Relaxed structures: Al(111) on YOF(0001) (rhombohedral oxyfluoride structure)

The metal film is strained to fit the substrate, and the learned potential PET-MAD placed it. DFT then relaxed the substrate's upper half and the film's two nearest planes, with the rest of the film rigid.

The substrate's slab alone (16 F, 16 O and 16 Y atoms), relaxed in r2SCAN+rVV10:
48
Lattice="3.786 6.5575 0 -7.572 0 0 0 0 31.8163" pbc="T T F"
F -1.894 3.277 5.5
F 1.892 3.277 5.5
F -0.001 6.556 5.5
F 3.785 6.556 5.5
Y -5.679 1.092 6.562
Y -1.894 1.092 6.562
Y -3.787 4.37 6.562
Y -0.001 4.37 6.562
O -3.787 2.185 7.127
O -0.001 2.185 7.127
O -1.894 5.463 7.127
O 1.892 5.463 7.127
O -5.679 1.092 8.813
O -1.893 1.092 8.813
O -3.786 4.371 8.813
O 0 4.371 8.813
Y -3.786 2.185 9.375
Y 0 2.185 9.375
Y -1.893 5.464 9.375
Y 1.893 5.464 9.375
F -3.786 0 10.426
F 0 0 10.426
F -1.893 3.279 10.426
F 1.893 3.279 10.426
F -3.786 2.186 11.783
F 0 2.186 11.783
F -1.893 5.465 11.783
F 1.893 5.465 11.783
Y -1.893 3.278 12.832
Y 1.893 3.278 12.832
Y 0 6.557 12.832
Y 3.786 6.557 12.832
O -5.679 1.092 13.394
O -1.894 1.092 13.394
O -3.786 4.371 13.394
O 0 4.371 13.394
O -1.894 3.278 15.077
O 1.892 3.278 15.077
O -0.001 6.556 15.077
O 3.785 6.556 15.077
Y -5.68 1.092 15.642
Y -1.894 1.092 15.642
Y -3.787 4.371 15.642
Y -0.001 4.371 15.642
F -3.787 2.185 16.704
F -0.001 2.185 16.704
F -1.894 5.464 16.704
F 1.892 5.464 16.704

The strained film alone (28 Al atoms), relaxed in r2SCAN+rVV10:
28
Lattice="3.786 6.5575 0 -7.572 0 0 0 0 31.8163" pbc="T T F"
Al -2.316 0.126 18.901
Al 0.388 1.062 18.901
Al -4.48 1.999 18.901
Al -1.776 2.936 18.901
Al 0.929 3.873 18.901
Al -3.939 4.81 18.901
Al -1.235 5.746 18.901
Al -3.939 0.441 21.209
Al -1.234 1.377 21.209
Al -6.102 2.314 21.209
Al -3.398 3.251 21.209
Al -0.693 4.188 21.209
Al 2.011 5.125 21.209
Al -2.857 6.061 21.209
Al -5.563 0.754 23.496
Al -2.859 1.691 23.496
Al -0.154 2.628 23.496
Al -5.022 3.565 23.496
Al -2.318 4.502 23.496
Al 0.386 5.438 23.496
Al 3.091 6.375 23.496
Al -2.318 0.13 25.799
Al 0.386 1.067 25.799
Al -4.481 2.003 25.799
Al -1.777 2.94 25.799
Al 0.927 3.877 25.799
Al -3.941 4.814 25.799
Al -1.236 5.751 25.799
